Relaxed surfaces of FeSiB (Cmcm)

Miller indices refer to the conventional cell with roughly a = 3.0 Å, b = 12.9 Å, c = 3.0 Å. A slab's termination, or an adsorbate's site, needn't be the most stable one. Unless it was free, the lattice is the bulk crystal's, which may come from another functional.

A (150) slab (12 B, 12 Fe and 12 Si atoms, net moment 25.5 μB), relaxed in r2SCAN:
36
Lattice="3.0616 0 0 0 10.0848 0 0 0 24.4825" pbc="T T F"
Si 2.296 6.83 7.238
Si 0.765 9.01 7.214
B 0.765 2.593 7.317
B 2.296 3.186 7.26
Fe 2.296 1.058 7.636
Fe 0.765 4.747 7.593
B 2.296 5.629 8.995
Si 2.296 9.388 9.206
Fe 0.765 7.365 9.29
Si 0.765 1.41 9.361
Fe 2.296 3.379 9.503
B 0.765 5.158 9.661
B 2.296 8.21 10.877
Fe 2.296 5.913 11.217
Si 2.296 1.874 11.335
Si 0.765 3.872 11.287
Fe 0.765 9.965 11.35
B 0.765 7.705 11.502
B 2.296 0.645 12.981
Si 0.765 6.476 13.147
Fe 2.296 8.47 13.132
Si 2.296 4.479 13.195
Fe 0.765 2.438 13.265
B 0.765 0.14 13.605
B 2.296 3.192 14.821
Fe 0.765 4.972 14.98
Si 2.296 6.941 15.122
Fe 2.296 0.986 15.193
Si 0.765 9.047 15.277
B 0.765 2.722 15.487
Fe 0.765 7.293 16.846
Fe 2.296 3.604 16.889
Si 0.765 1.521 17.245
B 0.765 5.165 17.223
B 2.296 5.757 17.165
Si 2.296 9.425 17.268
